Relaxed point defects in BiCu3S3 (P212121)

Each is one defect in a periodic cell, named by the atoms that it adds and removes. Nearby atoms may have rearranged, and its site needn't be the most stable one. Unless it was free, the lattice is the bulk crystal's, which may come from another functional.

Cu in place of one S atom (Bi8Cu25S23, charge -3), relaxed in r2SCAN:
56
Lattice="6.6593 -7.73 0 -6.6593 -7.73 0 0 0 -10.4598" pbc="T T T"
Cu -3.219 -4.366 -9.952
Cu 3.111 -4.262 -9.959
S 0.602 -1.527 -9.999
S 0.713 -8.876 -9.736
Cu 2.938 -8.937 -9.674
S -0.701 -5.425 -9.741
S -0.549 -13.134 -9.637
Cu 4.192 -6.613 -9.63
Cu -2.574 -6.779 -9.511
Cu -3.875 -9.334 -9.39
Bi -0.898 -2.561 -8.106
S 4.225 -8.167 -7.985
S -2.721 -8.223 -7.877
S 2.621 -12.054 -7.842
Bi 0.858 -6.619 -7.766
S 2.579 -4.355 -7.802
Bi 0.898 -13.971 -7.607
Bi -0.254 -9.751 -7.047
Cu -2.941 -5.524 -6.291
Cu -4.135 -10.459 -6.246
Cu 2.392 -10.433 -6.23
Cu 3.993 -5.022 -6.239
S -0.718 -5.202 -6.094
S 0.556 -1.553 -6.105
Cu 3.614 -8.238 -5.823
S -0.528 -12.782 -5.664
Cu -3.266 -8.041 -5.737
Cu 1.185 -8.441 -5.416
S 2.713 -6.44 -4.756
Cu -0.058 -3.441 -4.815
Cu 0.394 -10.883 -4.63
S 4.127 -10.197 -4.628
S -4.03 -6.348 -4.467
Cu 0.483 -6.22 -4.455
S -2.854 -9.992 -4.428
Cu -0.993 -8.714 -4.448
Cu -0.781 -0.988 -4.376
Cu 0.431 -14.176 -4.079
Bi 2.157 -9.347 -2.962
S -0.734 -7.148 -2.786
Bi 4.135 -5.279 -2.809
Bi -2.468 -5.186 -2.661
S 0.783 -3.588 -2.711
S 5.759 -7.355 -2.56
Bi -4.36 -9.169 -2.457
S 0.438 -11.256 -2.33
Cu -0.599 -2.786 -1.134
Cu 0.788 -4.959 -0.87
Cu 0.969 -12.801 -0.833
S 3.878 -10.316 -0.768
Cu -0.534 -9.865 -0.843
S -3.878 -6.333 -0.808
S 2.719 -6.16 -0.821
S -2.732 -10.264 -0.72
Cu -0.121 -7.354 -0.673
Cu -0.216 -15.064 -0.386

Cu in place of one S atom (Bi8Cu25S23, charge -2, atomic moments summing to 0.7 μB), relaxed in r2SCAN:
56
Lattice="6.6593 -7.73 0 -6.6593 -7.73 0 0 0 -10.4598" pbc="T T T"
Cu 3.112 -4.331 -9.971
S 0.601 -1.506 -9.985
Cu -3.222 -4.361 -9.913
S -0.598 -13.1 -9.655
Cu 2.991 -9.074 -9.654
S 0.755 -8.945 -9.727
Cu 4.19 -6.654 -9.682
S -0.716 -5.41 -9.724
Cu -2.56 -6.784 -9.503
Cu -3.884 -9.382 -9.398
Bi -0.909 -2.514 -8.106
S 4.188 -8.142 -7.978
S -2.724 -8.248 -7.887
S 2.563 -12.046 -7.835
Bi 0.859 -6.478 -7.767
S 2.581 -4.32 -7.811
Bi 0.799 -13.952 -7.616
Bi -0.293 -9.667 -7.219
Cu -2.982 -5.491 -6.285
Cu -4.137 -10.453 -6.219
Cu 2.389 -10.5 -6.197
Cu 3.977 -4.997 -6.228
S -0.741 -5.201 -6.063
S 0.55 -1.562 -6.073
Cu 3.584 -8.241 -5.828
S -0.542 -12.788 -5.656
Cu -3.21 -8.09 -5.73
Cu 1.146 -8.49 -5.431
S 2.663 -6.44 -4.791
Cu 0.115 -3.493 -4.833
Cu 0.351 -10.885 -4.657
S 4.021 -10.157 -4.594
S -2.766 -10.06 -4.461
S -4.029 -6.402 -4.481
Cu 0.42 -6.275 -4.428
Cu -0.815 -1.041 -4.354
Cu -0.968 -8.734 -4.345
Cu 0.428 -14.182 -4.077
Bi 2.085 -9.31 -2.917
Bi 4.104 -5.362 -2.808
S -0.755 -7.153 -2.71
Bi -2.517 -5.193 -2.662
S 0.832 -3.574 -2.705
S 5.773 -7.377 -2.56
Bi -4.24 -9.202 -2.466
S 0.453 -11.295 -2.356
Cu -0.556 -2.744 -1.163
Cu 0.775 -4.965 -0.875
Cu 0.974 -12.785 -0.791
S 3.906 -10.37 -0.806
Cu -0.49 -9.946 -0.804
S -3.893 -6.349 -0.783
S 2.672 -6.221 -0.821
S -2.705 -10.315 -0.691
Cu -0.129 -7.37 -0.586
Cu -0.185 -15.038 -0.379

Cu in place of one Bi atom (Bi7Cu25S24, charge -2), loosely relaxed in r2SCAN:
56
Lattice="6.6593 -7.73 0 -6.6593 -7.73 0 0 0 -10.4598" pbc="T T T"
Cu 3.507 -4.433 -9.962
Cu -3.573 -4.234 -9.946
S 0.721 -1.376 -9.866
S -0.744 -13.066 -9.758
S 0.637 -9.14 -9.848
S -0.572 -5.369 -9.676
Cu 4.154 -6.837 -9.6
Cu -2.522 -6.563 -9.485
Cu 2.838 -9.39 -9.436
Cu -3.706 -8.977 -9.442
Bi -0.839 -10.184 -7.952
Bi -0.805 -2.377 -8.01
S 4.029 -8.249 -7.906
S 2.549 -4.215 -7.878
Cu 0.414 -12.801 -7.839
S 2.551 -12.12 -7.809
S -2.501 -8.088 -7.807
Bi 0.903 -6.246 -7.698
Cu -2.854 -5.41 -6.283
Cu 2.564 -10.569 -6.19
Cu 3.729 -5.135 -6.219
Cu -4.185 -10.523 -6.107
S 0.635 -9.273 -5.98
S 0.618 -1.472 -6.019
S -0.717 -12.959 -5.904
S -0.639 -5.3 -5.811
Cu -3.153 -8.17 -5.668
Cu 3.517 -8.177 -5.735
Cu 0.17 -3.418 -4.863
Cu 0.116 -11.244 -4.731
S -4.012 -6.402 -4.563
S 2.671 -6.425 -4.622
S 3.987 -10.08 -4.494
S -2.732 -10.078 -4.434
Cu -0.819 -1.001 -4.358
Cu 0.405 -14.029 -4.269
Cu -0.816 -8.836 -4.31
Cu 0.476 -6.511 -4.166
Bi 4.219 -5.358 -2.784
Bi -2.526 -5.341 -2.728
S 0.803 -3.52 -2.67
S 0.833 -11.142 -2.616
S -0.813 -7.36 -2.571
S 5.932 -7.316 -2.593
Bi -4.235 -9.186 -2.468
Bi 2.576 -9.163 -2.502
Cu -0.501 -10.263 -1.062
Cu -0.366 -2.623 -0.985
Cu 0.802 -12.61 -0.87
Cu 0.867 -4.944 -0.896
S 2.722 -6.24 -0.809
S 4.047 -10.321 -0.698
S -3.979 -6.204 -0.724
S -2.699 -10.237 -0.62
Cu -0.181 -7.294 -0.403
Cu -0.171 -15.019 -0.342

Cu in place of one Bi atom (Bi7Cu25S24, charge -1, atomic moments summing to 0.9 μB), loosely relaxed in r2SCAN:
56
Lattice="6.6593 -7.73 0 -6.6593 -7.73 0 0 0 -10.4598" pbc="T T T"
Cu 3.507 -4.441 -9.963
Cu -3.638 -4.307 -9.936
S 0.678 -1.346 -9.874
S -0.806 -13.085 -9.784
S 0.646 -9.14 -9.829
S -0.579 -5.371 -9.665
Cu 4.122 -6.877 -9.585
Cu -3.769 -8.942 -9.474
Cu -2.519 -6.576 -9.497
Cu 2.844 -9.386 -9.38
Cu 0.512 -12.828 -8.015
Bi -0.786 -2.351 -7.963
Bi -0.875 -10.116 -7.94
S 2.559 -4.233 -7.87
S 2.58 -12.085 -7.76
S 4.027 -8.247 -7.844
S -2.555 -8.087 -7.812
Bi 0.898 -6.229 -7.699
Cu -2.826 -5.42 -6.301
Cu 2.55 -10.498 -6.189
Cu 3.819 -5.111 -6.227
Cu -4.188 -10.526 -6.118
S -0.636 -12.987 -6.036
S 0.616 -9.247 -5.967
S 0.632 -1.461 -5.977
S -0.619 -5.297 -5.808
Cu -3.15 -8.179 -5.645
Cu 3.514 -8.172 -5.648
Cu 0.136 -11.27 -4.829
Cu 0.176 -3.422 -4.841
S -3.957 -6.391 -4.563
S 2.693 -6.364 -4.636
S 3.983 -10.101 -4.465
Cu 0.473 -13.97 -4.369
S -2.728 -10.107 -4.436
Cu -0.824 -8.865 -4.268
Cu -0.837 -1.021 -4.319
Cu 0.493 -6.508 -4.171
S 5.994 -7.227 -2.675
Bi -2.484 -5.34 -2.71
Bi 4.186 -5.334 -2.737
S 0.759 -11.177 -2.637
S -0.783 -7.362 -2.565
S 0.789 -3.51 -2.638
Bi -4.207 -9.224 -2.471
Bi 2.515 -9.221 -2.479
Cu -0.491 -10.232 -1.041
Cu -0.405 -2.612 -0.968
Cu 0.766 -12.661 -0.89
Cu 0.87 -4.943 -0.883
S 2.703 -6.28 -0.795
S -3.994 -6.23 -0.735
S 4.004 -10.351 -0.647
S -2.71 -10.235 -0.607
Cu -0.185 -15.014 -0.411
Cu -0.16 -7.303 -0.395

Bi in place of one S atom (Bi9Cu24S23, charge -1), loosely relaxed in r2SCAN:
56
Lattice="6.6593 -7.73 0 -6.6593 -7.73 0 0 0 -10.4598" pbc="T T T"
S 0.731 -8.996 -9.988
Cu -3.492 -4.304 -9.971
Cu 3.106 -4.27 -9.967
S -0.61 -5.32 -9.721
S 0.729 -1.317 -9.747
Cu 2.918 -9.194 -9.56
Cu -2.453 -6.659 -9.601
Cu 4.076 -6.723 -9.565
S -0.691 -13.217 -9.51
Cu -3.712 -8.985 -9.401
Bi -0.724 -10.066 -8.106
Bi -0.85 -2.411 -7.998
S 4.028 -8.211 -7.876
S 2.469 -11.985 -7.833
S -2.415 -8.084 -7.829
S 2.514 -4.256 -7.813
Bi 0.78 -6.211 -7.683
Bi 0.872 -14.093 -7.613
Cu 3.632 -5.437 -6.28
Cu -2.886 -5.121 -6.226
Cu -4.186 -10.522 -6.1
Cu 2.506 -10.536 -6.093
S 0.69 -9.113 -6.092
S 0.624 -1.479 -6.039
S -0.799 -13.132 -5.871
S -0.69 -5.161 -5.796
Cu -3.061 -8.242 -5.676
Cu 3.406 -8.119 -5.718
Cu -0.06 -11.123 -5.336
S -4.019 -6.477 -4.708
Cu 0.221 -3.385 -4.744
S -2.593 -10.174 -4.537
S 4 -9.994 -4.476
S 2.566 -6.403 -4.51
Cu -0.78 -1.002 -4.364
Cu -0.645 -8.849 -4.268
Cu 0.436 -14.188 -4.201
Cu 0.323 -6.442 -4.151
Bi 0.961 -11.4 -2.89
Bi -2.875 -5.086 -2.77
Bi 4.178 -5.286 -2.737
S -1.001 -7.353 -2.622
S 5.82 -7.334 -2.579
S 0.911 -3.32 -2.619
Bi -3.916 -9.107 -2.54
Bi 2.675 -8.997 -2.421
Cu -0.308 -2.413 -0.991
Cu 0.85 -4.801 -0.912
Cu -0.433 -10.563 -0.766
S 2.689 -6.142 -0.766
S 4.13 -10.35 -0.66
S -3.993 -6.277 -0.708
Cu 0.792 -12.716 -0.595
Cu -0.185 -7.187 -0.563
S -2.653 -10.246 -0.549
Cu -0.232 -15.087 -0.423

Bi in place of one Cu atom (Bi9Cu23S24, charge +2), loosely relaxed in r2SCAN:
56
Lattice="6.6593 -7.73 0 -6.6593 -7.73 0 0 0 -10.4598" pbc="T T T"
Cu 3.138 -4.273 -9.969
S 0.662 -9.085 -9.804
S 0.677 -1.368 -9.826
S -0.686 -13.251 -9.655
Cu -2.477 -6.919 -9.699
S -0.617 -5.449 -9.701
Cu 4.018 -6.698 -9.571
Cu -3.754 -9.303 -9.462
Cu 2.913 -9.044 -9.482
Cu -2.63 -4.392 -9.547
Bi -0.821 -2.358 -7.95
S 2.551 -12.069 -7.858
Bi -0.89 -10.144 -7.939
S -2.598 -8.2 -7.861
S 4.103 -8.127 -7.828
S 2.456 -4.222 -7.843
Bi 0.816 -14.12 -7.659
Bi 0.821 -6.242 -7.606
Cu 3.797 -5.109 -6.295
Cu 2.505 -10.567 -6.188
Cu -2.965 -5.369 -6.21
Cu -4.207 -10.51 -6.115
S 0.65 -9.227 -6.049
S 0.614 -1.445 -5.977
S -0.674 -13.018 -5.834
S -0.741 -5.262 -5.805
Cu -3.152 -8.165 -5.671
Cu 3.453 -8.233 -5.653
Cu 0.229 -11.213 -4.921
Cu 0.056 -3.414 -4.835
S 2.643 -6.388 -4.687
S 4 -10.193 -4.539
S -2.729 -10.12 -4.48
S -4.05 -6.441 -4.535
Cu -0.817 -8.884 -4.363
Cu 0.44 -6.546 -4.257
Cu -0.864 -1.057 -4.321
Cu 0.386 -14.222 -4.175
Bi -2.487 -5.403 -2.757
Bi 4.077 -5.3 -2.763
S 0.752 -10.822 -2.744
S 0.721 -3.446 -2.668
Bi 2.698 -9.005 -2.644
S -0.811 -7.419 -2.625
S 5.726 -7.332 -2.589
Bi -4.213 -9.207 -2.519
Cu -0.585 -9.595 -1.36
Cu -0.441 -2.434 -1.045
Cu 0.763 -4.812 -0.887
S -3.952 -6.393 -0.817
S 2.608 -6.177 -0.764
S -2.644 -10.309 -0.735
S 3.976 -10.342 -0.632
Cu -0.261 -15.106 -0.474
Cu -0.059 -7.28 -0.506
Bi 1.376 -11.794 -0.262

Bi in place of one Cu atom (Bi9Cu23S24, charge +1, atomic moments summing to 0.8 μB), loosely relaxed in r2SCAN:
56
Lattice="6.6593 -7.73 0 -6.6593 -7.73 0 0 0 -10.4598" pbc="T T T"
Cu -3.655 -4.31 -10.001
S 0.631 -9.079 -9.907
Cu 3.208 -4.241 -9.937
S 0.693 -1.527 -9.778
S -0.536 -5.373 -9.665
Cu 2.839 -9.238 -9.556
Cu -2.428 -6.594 -9.559
Cu 3.928 -6.825 -9.494
Cu -3.753 -9.315 -9.384
S -0.737 -13.514 -9.34
Bi -0.872 -10.075 -7.999
Bi -0.888 -2.514 -7.962
S -2.606 -8.124 -7.881
S 2.479 -12.033 -7.836
S 3.945 -8.337 -7.831
S 2.66 -4.252 -7.77
Bi 0.953 -6.264 -7.691
Bi 0.963 -14.152 -7.446
Cu 2.471 -10.368 -6.302
Cu -2.899 -5.266 -6.284
Cu 3.925 -5.227 -6.211
Cu -4.152 -10.461 -6.117
S 0.587 -9.061 -6.129
S 0.571 -1.556 -6.007
S -0.681 -5.298 -5.897
Cu -3.024 -8.174 -5.66
S -0.576 -13.064 -5.627
Cu 3.52 -8.151 -5.629
Cu 0.226 -11.086 -5.129
Cu 0.132 -3.521 -4.819
S 3.97 -10.169 -4.564
S -3.951 -6.424 -4.569
S 2.741 -6.353 -4.574
S -2.727 -10.101 -4.424
Cu -0.805 -1.148 -4.28
Cu -0.801 -8.879 -4.248
Cu 0.538 -6.303 -4.222
Cu 0.545 -14.431 -4.041
S 0.747 -10.447 -2.99
S -0.761 -7.232 -2.653
Bi -2.509 -5.279 -2.706
Bi 4.359 -5.243 -2.706
S 0.753 -3.487 -2.663
Bi 2.845 -8.901 -2.586
Bi -4.266 -9.187 -2.51
S 5.808 -7.483 -2.49
Cu -0.613 -9.565 -1.379
Cu -0.429 -2.584 -0.99
Cu 0.85 -4.912 -0.917
Bi 0.549 -12.177 -0.838
S -3.935 -6.337 -0.766
S 2.768 -6.1 -0.788
S 3.996 -10.373 -0.693
S -2.658 -10.239 -0.716
Cu -0.171 -7.248 -0.488
Cu 6.395 -7.492 -0.312
